Relaxed surfaces of La3Pd20Ge6 (Fm-3m)

Miller indices refer to the conventional cell with roughly a = 12.4 Å. A slab's termination, or an adsorbate's site, needn't be the most stable one. Unless it was free, the lattice is the bulk crystal's, which may come from another functional.

A (531) slab (30 Ge, 15 La and 100 Pd atoms), relaxed in PBEsol with the first 57 atoms held:
145
Lattice="15.2309 0 0 -2.5385 15.0179 0 0 0 26.0516" pbc="T T F"
Pd 10.154 8.239 11.078
Pd 3.893 0.486 11.218
Pd 6.73 11.435 11.192
Pd 2.658 6.376 11.291
Pd 12.573 6.376 11.291
Ge 8.976 10.435 11.309
Pd 11.508 0.744 11.359
Pd 8.501 1.316 11.389
Pd 7.615 6.557 11.389
La 2.538 3.004 11.499
Ge 1.361 10.714 11.461
Ge 10.337 2.942 11.612
Pd 0.17 12.901 11.709
Pd 9.387 12.783 11.925
La 0 7.723 12.024
Pd 5.844 2.664 12.123
Pd -0.17 2.546 12.34
Ge 4.894 12.505 12.436
La 12.692 12.443 12.55
Ge 13.87 4.733 12.588
Ge 6.255 5.012 12.739
Pd 7.615 8.89 12.659
Pd 6.73 14.131 12.659
Pd 3.723 14.703 12.69
Pd 2.658 9.071 12.758
Pd 12.573 9.071 12.758
Pd 11.338 14.961 12.83
Pd 8.501 4.011 12.856
Pd 5.077 7.208 12.97
Pd 2.538 12.1 13.18
Pd 1.653 0.279 13.294
Pd 11.508 4.348 13.32
Pd 4.958 10.238 13.393
Pd 10.273 10.238 13.393
Ge 1.361 14.297 13.411
Pd 3.893 4.606 13.461
Pd 0.886 5.178 13.491
Pd 0 10.419 13.491
La 10.154 6.865 13.601
Ge 8.976 14.575 13.563
Ge 2.722 6.803 13.714
Pd 10.324 1.745 13.811
Pd 4.31 1.627 14.027
La 7.615 11.585 14.126
Pd 13.459 6.526 14.225
Pd 7.446 6.408 14.442
Ge -0.183 1.349 14.538
La 7.615 1.287 14.652
Ge 6.255 8.595 14.69
Pd 1.653 2.975 14.761
Pd 13.877 3.547 14.792
Ge -1.361 8.874 14.841
Pd 0 12.752 14.761
Pd 6.261 3.805 14.932
Pd 4.958 12.933 14.86
Pd 10.273 12.933 14.86
Pd 0.886 7.873 14.958
La -0.001 0.107 7.924
Ge 4.758 4.8 8.232
Ge 11.2 11.898 8.264
Pd 3.658 9.832 8.365
Pd 12.743 9.999 8.352
Ge 3.746 12.304 8.527
La 12.908 4.77 8.581
Pd 7.895 0.997 8.659
Pd 12.656 1.424 8.697
Pd 3.625 6.93 8.695
Pd 6.01 11.345 8.691
Pd 2.452 1.36 8.836
Pd 6.517 6.541 8.792
Pd 11.404 7.105 8.822
Pd 2.416 4.273 8.942
Pd 2.579 14.445 8.851
Ge 1.279 6.483 9.092
Pd -0.973 7.486 9.116
Ge 8.948 6.945 9.212
Pd 8.896 11.654 9.175
Pd 10.212 2.38 9.257
Pd 0.055 2.594 9.256
Pd 1.408 11.831 9.267
Pd -1.818 12.574 9.327
Pd 4.815 2.591 9.366
Ge 0.237 13.989 9.38
La 7.621 14.151 9.387
Pd 7.787 9.106 9.608
La 7.648 3.859 9.659
Pd 1.625 8.847 9.803
Pd 10.832 13.795 9.847
Ge 12.491 8.712 10.349
Pd 4.93 13.688 10.252
Ge 6.248 0.883 10.452
Pd 0.024 4.941 10.548
Pd 10.222 5.185 10.513
La 5.125 8.633 10.511
Pd -0.863 10.335 10.563
Pd 11.293 10.892 10.59
Ge 13.927 1.1 10.679
Pd 4.965 5.179 10.695
Pd 3.714 11.126 10.79
Pd -1.676 14.968 10.77
Pd 12.697 3.339 10.879
Pd 12.753 11.087 15.083
Pd 12.688 0.967 15.226
Pd 9.286 4.318 15.401
Pd 3.908 8.176 15.362
Ge 11.421 3.215 15.539
Pd 11.559 8.447 15.536
Pd 2.643 14.11 15.455
Pd 8.489 9.001 15.551
La 2.488 10.663 15.635
Pd 12.647 14.117 15.594
Pd 7.54 14.38 15.567
Ge 3.915 3.415 15.692
Ge 10.393 10.616 15.805
Pd 2.683 5.627 15.901
Pd 11.955 5.517 16.215
Pd 6.009 10.451 16.36
La 2.509 0.424 16.487
Pd -0.161 10.189 16.558
La -0.028 5.166 16.739
Pd 9.423 6.743 16.713
Pd 5.314 1.653 16.757
Pd 10.045 1.699 16.82
Ge 7.432 5.279 16.786
Pd 0.01 1.945 16.877
Pd 6.239 7.453 16.867
Pd 13.932 7.656 16.975
Pd 8.598 11.822 17.022
Ge -1.324 12.367 16.952
Ge 6.349 12.817 17.06
Pd 7.657 2.884 17.219
Pd 5.17 14.99 17.194
Pd 5.06 4.865 17.285
Pd 11.444 12.256 17.314
Pd 12.759 2.701 17.422
Pd 1.105 12.741 17.361
Pd 2.3 3.317 17.493
Pd 1.615 7.939 17.458
Pd 3.997 12.345 17.453
La 9.831 14.6 17.545
Ge 3.897 6.997 17.621
Ge 11.6 7.355 17.808
Pd 10.09 9.286 17.77
Pd 3.958 9.47 17.782
Ge 2.849 14.475 17.926

A (210) slab (24 Ge, 12 La and 80 Pd atoms), relaxed in PBEsol with the first 49 atoms held:
116
Lattice="12.436 0 0 -6.218 13.9038 0 0 0 26.6325" pbc="T T F"
Pd -1.451 3.615 11.25
Pd 1.451 3.615 11.25
Pd 4.767 10.474 11.435
Pd 7.669 10.474 11.435
Pd -2.17 12.094 11.441
Pd 2.17 12.094 11.441
Pd 6.218 2.65 11.571
Pd 4.048 7.502 11.571
Pd 8.388 7.502 11.571
Ge 0 8.142 11.891
La 3.109 1.39 11.991
La 9.327 1.39 11.991
Ge 6.218 8.543 12.091
Pd 6.218 0.131 12.411
Pd -2.17 9.182 12.411
Pd 2.17 9.182 12.411
Pd 4.048 4.591 12.542
Pd 8.388 4.591 12.542
Pd -1.451 6.21 12.547
Pd 1.451 6.21 12.547
Pd -4.767 13.069 12.733
Pd 4.767 13.069 12.733
Ge 0 4.271 13.181
Pd 0 1.81 13.251
Ge -3.333 11.123 13.382
La 0 11.123 13.382
Ge 3.333 11.123 13.382
Pd 6.218 6.532 13.512
Ge 6.218 4.071 13.582
Pd 4.767 9.177 14.03
Pd 7.669 9.177 14.03
Pd 4.767 2.132 14.216
Pd 7.669 2.132 14.216
Pd 2.17 3.751 14.221
Pd 10.266 3.751 14.221
Pd 0 8.212 14.352
Pd -2.17 13.064 14.352
Pd 2.17 13.064 14.352
Ge 6.218 13.703 14.672
La -3.109 6.952 14.772
La 3.109 6.952 14.772
Ge 6.218 0.2 14.872
Pd 2.17 0.84 15.192
Pd 10.266 0.84 15.192
Pd 0 5.692 15.192
Pd -2.17 10.153 15.322
Pd 2.17 10.153 15.322
Pd -4.767 11.772 15.328
Pd 4.767 11.772 15.328
Ge -2.854 13.753 7.756
Ge 2.854 13.753 7.756
La 6.218 13.735 7.87
Ge 0 6.813 8.074
Pd 0 9.243 8.084
Pd -1.397 11.892 8.547
Pd 1.397 11.892 8.547
Pd -1.434 4.934 8.72
Pd 1.434 4.934 8.72
Pd 3.994 6.92 8.84
Pd 8.442 6.92 8.84
Pd 6.218 11.017 8.945
Pd 2.125 1.678 8.99
Pd 10.311 1.678 8.99
Ge 6.218 2.585 9.068
Ge 0 2.987 9.159
La -3.093 9.742 9.213
La 3.093 9.742 9.213
Pd 4.767 0.667 9.619
Pd 7.669 0.667 9.619
Pd 6.218 8.421 9.636
Pd -4.049 12.828 9.698
Pd 4.049 12.828 9.698
Pd 4.012 3.466 9.817
Pd 8.424 3.466 9.817
Pd -1.449 7.518 9.974
Pd 1.449 7.518 9.974
La 6.218 5.572 10.382
Ge 0 12.69 10.399
Pd 0 10.183 10.513
Ge 2.902 5.544 10.561
Ge 9.534 5.544 10.561
Pd 0 0.987 10.716
Ge 6.218 12.451 10.852
Pd 4.794 4.742 15.507
Pd 7.642 4.742 15.507
Pd 6.218 7.375 16.024
Ge 6.218 9.752 16.017
Ge 3.329 2.808 16.19
Ge 9.107 2.808 16.19
Pd 0 12.065 16.228
La 0 2.798 16.396
Ge 0 9.544 16.369
Pd 4.758 0.818 16.784
Pd 7.678 0.818 16.784
Pd -2.156 4.883 16.915
Pd 2.156 4.883 16.915
Pd -4.027 9.278 17.024
Pd 4.027 9.278 17.024
Pd -1.533 7.745 17.078
Pd 1.533 7.745 17.078
Pd 6.218 13.89 17.114
La -3.148 12.471 17.535
La 3.148 12.471 17.535
Ge 6.218 5.407 17.584
Pd 4.091 6.609 17.604
Pd 8.345 6.609 17.604
Ge 0 5.908 17.665
Pd 6.218 11.32 17.768
Pd 2.23 1.458 17.917
Pd 10.206 1.458 17.917
Pd 4.787 3.437 18.025
Pd 7.649 3.437 18.025
Pd -1.46 10.445 18.102
Pd 1.46 10.445 18.102
Pd 0 13.044 18.646
Ge 6.218 1.562 18.66

A (221) slab (30 Ge, 15 La and 100 Pd atoms), relaxed in PBEsol with the first 60 atoms held:
145
Lattice="8.7936 0 0 0 26.3807 0 0 0 27.0396" pbc="T T F"
Pd 2.345 2.833 11.482
Pd 6.448 2.833 11.482
Pd 0 9.477 11.62
Ge 2.04 21.198 11.816
Ge 6.754 21.198 11.816
Pd 2.862 23.518 11.868
Pd 5.931 23.518 11.868
La 0 14.656 11.965
Pd 3.069 14.656 11.965
Pd 5.725 14.656 11.965
Pd 2.862 5.794 12.063
Pd 5.931 5.794 12.063
Ge 2.04 8.114 12.115
Ge 6.754 8.114 12.115
Pd 0 19.834 12.31
Pd 2.345 0.098 12.449
Pd 6.448 0.098 12.449
Pd 0 6.742 12.587
Pd 1.534 17.213 12.689
Pd 7.259 17.213 12.689
Pd 4.397 8.351 12.786
Ge 4.397 25.126 12.927
La 4.397 11.725 13.002
La 0 24.915 13.002
Ge 0 11.513 13.076
Pd 0 1.908 13.217
Pd 2.862 19.427 13.315
Pd 5.931 19.427 13.315
Pd 4.397 3.517 13.416
Pd 2.052 10.161 13.554
Pd 6.742 10.161 13.554
Pd 4.397 16.805 13.693
Ge 2.357 2.146 13.889
Ge 6.437 2.146 13.889
Pd 1.534 4.466 13.941
Pd 7.259 4.466 13.941
Pd 1.328 21.984 14.038
La 4.397 21.984 14.038
Pd 7.466 21.984 14.038
Pd 1.534 13.122 14.135
Pd 7.259 13.122 14.135
Ge 2.357 15.442 14.187
Ge 6.437 15.442 14.187
Pd 4.397 0.782 14.383
Pd 2.052 7.426 14.522
Pd 6.742 7.426 14.522
Pd 4.397 14.07 14.66
Pd 2.862 24.541 14.761
Pd 5.931 24.541 14.761
Pd 0 15.679 14.859
Ge 0 6.074 15
La 4.397 5.862 15.074
Ge 4.397 18.841 15.149
La 0 19.053 15.074
Pd 4.397 9.236 15.29
Pd 1.534 0.374 15.387
Pd 7.259 0.374 15.387
Pd 0 10.845 15.489
Pd 2.345 17.489 15.627
Pd 6.448 17.489 15.627
La 0 0.054 7.85
Pd 3.041 26.189 8.023
Pd 5.753 26.189 8.023
Pd 1.365 2.515 8.751
Pd 7.428 2.515 8.751
Ge 0 23.065 8.799
La 4.397 23.412 8.979
Pd 2.706 4.815 9.384
Pd 6.088 4.815 9.384
Pd 4.397 2.18 9.456
Pd 0 13.16 9.511
Pd 4.397 15.08 9.536
Pd 2.073 21.959 9.519
Pd 6.72 21.959 9.519
La 4.397 7.414 9.741
Ge 2.362 13.758 9.686
Ge 6.431 13.758 9.686
Pd 1.476 24.769 9.87
Pd 7.318 24.769 9.87
Pd 1.364 7.13 10.025
Pd 7.429 7.13 10.025
Pd 1.826 16.233 10.041
Pd 6.968 16.233 10.041
Ge 2.392 0.796 10.082
Ge 6.401 0.796 10.082
Pd 4.397 12.332 10.218
Pd 2.043 19.147 10.484
Pd 6.75 19.147 10.484
Pd 4.397 25.752 10.54
Pd 0 0.828 10.742
Pd 3.052 9.816 10.7
Pd 5.742 9.816 10.7
Ge 0 17.796 10.671
La 0 4.435 10.817
Pd 4.397 20.877 10.927
Ge 4.397 4.163 10.968
La 4.397 17.627 10.988
Pd 1.699 12.039 11.368
Pd 7.095 12.039 11.368
Pd 0 22.593 11.356
Pd 0 24.137 15.745
Pd 2.963 11.742 15.94
Pd 5.83 11.742 15.94
Pd 3.046 2.962 16.076
Pd 5.747 2.962 16.076
Ge 2.019 9.489 16.066
Ge 6.774 9.489 16.066
La 0 2.885 16.207
Pd 2.807 20.381 16.193
Pd 5.986 20.381 16.193
Ge 2.074 22.75 16.248
Ge 6.72 22.75 16.248
Pd 0 8.084 16.433
Pd 2.35 14.745 16.564
Pd 6.444 14.745 16.564
Pd 1.656 5.47 16.709
Pd 7.138 5.47 16.709
Pd 0 21.402 16.68
La 0 13.268 16.886
Ge 4.397 13.344 17.133
La 4.397 26.294 17.072
Pd 3.072 7.644 17.19
Pd 5.721 7.644 17.19
Pd 4.397 23.061 17.175
Pd 0 16.696 17.339
Ge 0 26.134 17.412
Pd 4.397 18.115 17.518
Pd 2.036 24.781 17.596
Pd 6.758 24.781 17.596
Pd 4.397 5.154 17.825
Pd 1.86 1.304 18.024
Pd 6.934 1.304 18.024
Ge 2.336 16.755 18.101
Ge 6.457 16.755 18.101
Pd 1.448 19.045 18.072
Pd 7.346 19.045 18.072
Pd 4.397 15.468 18.305
Ge 2.357 3.785 18.42
Ge 6.436 3.785 18.42
Pd 4.397 2.448 18.502
Pd 2.045 21.921 18.536
Pd 6.748 21.921 18.536
Pd 0 4.403 18.627
La 4.397 20.511 18.88
Ge 0 20.699 19.181

A (110) slab (18 Ge, 9 La and 60 Pd atoms), relaxed in PBEsol with the first 29 atoms held:
87
Lattice="8.7936 0 0 0 12.436 0 0 0 27.5024" pbc="T T F"
Pd 4.397 6.218 12.217
Pd 1.534 2.17 12.423
Pd 7.259 2.17 12.423
Pd 1.534 10.266 12.423
Pd 7.259 10.266 12.423
Pd 0 4.767 12.94
Ge 2.04 6.218 12.929
Ge 6.754 6.218 12.929
Pd 0 7.669 12.94
Ge 2.357 0 13.246
Ge 6.437 0 13.246
Pd 4.397 1.451 13.234
Pd 4.397 10.985 13.234
Pd 2.862 4.048 13.751
Pd 5.931 4.048 13.751
Pd 2.862 8.388 13.751
Pd 5.931 8.388 13.751
Pd 0 0 13.958
Pd 2.345 1.451 15.286
Pd 6.448 1.451 15.286
Ge 4.397 2.885 15.286
La 0 3.109 15.286
Pd 1.328 6.218 15.286
La 4.397 6.218 15.286
Pd 7.466 6.218 15.286
La 0 9.327 15.286
Ge 4.397 9.551 15.286
Pd 2.345 10.985 15.286
Pd 6.448 10.985 15.286
Pd 0 0 8.065
Ge 2.439 0 8.398
Ge 6.355 0 8.398
Pd 3.057 4.054 8.416
Pd 5.737 4.054 8.416
Pd 3.057 8.382 8.416
Pd 5.737 8.382 8.416
Pd 4.397 1.469 8.605
Pd 4.397 10.967 8.605
Ge 1.984 6.218 8.753
Ge 6.809 6.218 8.753
Pd 0 4.745 8.855
Pd 0 7.691 8.855
Pd 1.495 2.106 9.32
Pd 7.299 2.106 9.32
Pd 1.495 10.33 9.32
Pd 7.299 10.33 9.32
Pd 4.397 6.218 9.512
La 0 0 10.877
Pd 3.049 0 10.865
Pd 5.744 0 10.865
La 4.397 3.123 10.938
Ge 0 3.347 10.868
Pd 2.031 4.791 10.913
Pd 6.762 4.791 10.913
Pd 2.031 7.645 10.913
Pd 6.762 7.645 10.913
Ge 0 9.089 10.868
La 4.397 9.313 10.938
Pd 0 0 16.641
Pd 2.828 3.973 16.823
Pd 5.966 3.973 16.823
Pd 2.828 8.463 16.823
Pd 5.966 8.463 16.823
Ge 2.319 0 17.31
Ge 6.474 0 17.31
Pd 4.397 1.453 17.325
Pd 4.397 10.983 17.325
Pd 0 4.762 17.615
Ge 2.086 6.218 17.598
Ge 6.708 6.218 17.598
Pd 0 7.674 17.615
Pd 1.489 2.154 18.337
Pd 7.305 2.154 18.337
Pd 1.489 10.282 18.337
Pd 7.305 10.282 18.337
Pd 4.397 6.218 18.598
Pd 2.088 4.719 19.518
Pd 6.706 4.719 19.518
Pd 2.088 7.717 19.518
Pd 6.706 7.717 19.518
Pd 3.059 0 19.565
Pd 5.735 0 19.565
La 4.397 3.116 19.558
La 4.397 9.32 19.558
La 0 0 19.8
Ge 0 3.47 19.868
Ge 0 8.966 19.868

A (100) slab (12 Ge, 6 La and 40 Pd atoms), relaxed in PBEsol with the first 24 atoms held:
58
Lattice="8.7936 0 0 0 8.7936 0 0 0 26.6253" pbc="T T F"
Pd 4.397 2.345 11.137
Pd 2.345 4.397 11.137
Pd 6.448 4.397 11.137
Pd 4.397 6.448 11.137
La 0 0 12.587
Pd 3.069 0 12.587
Pd 5.725 0 12.587
Ge 2.357 2.357 12.587
Ge 6.437 2.357 12.587
Pd 0 3.069 12.587
Pd 0 5.725 12.587
Ge 2.357 6.437 12.587
Ge 6.437 6.437 12.587
Pd 4.397 2.345 14.038
Pd 2.345 4.397 14.038
Pd 6.448 4.397 14.038
Pd 4.397 6.448 14.038
Pd 1.534 1.534 14.757
Pd 7.259 1.534 14.757
Pd 1.534 7.259 14.757
Pd 7.259 7.259 14.757
Ge 4.397 4.397 15.472
La 4.397 0 15.696
La 0 4.397 15.696
Pd 2.029 0 8.033
Pd 6.764 0 8.033
Pd 0 2.029 8.033
Pd 0 6.764 8.033
Pd 2.832 2.832 8.537
Pd 5.961 2.832 8.537
Pd 2.832 5.961 8.537
Pd 5.961 5.961 8.537
Ge 0 0 9.367
La 4.397 0 9.421
La 0 4.397 9.421
Ge 4.397 4.397 9.528
Pd 1.564 1.564 10.443
Pd 7.229 1.564 10.443
Pd 1.564 7.229 10.443
Pd 7.229 7.229 10.443
Ge 0 0 15.993
Pd 2.873 2.873 16.629
Pd 5.92 2.873 16.629
Pd 2.873 5.92 16.629
Pd 5.92 5.92 16.629
Pd 2.029 0 17.482
Pd 6.765 0 17.482
Pd 0 2.029 17.482
Pd 0 6.765 17.482
Pd 4.397 1.361 18.493
Pd 1.361 4.397 18.493
Pd 7.433 4.397 18.493
Pd 4.397 7.433 18.493
Ge 2.069 2.069 18.886
Ge 6.724 2.069 18.886
La 4.397 4.397 18.896
Ge 2.069 6.724 18.886
Ge 6.724 6.724 18.886
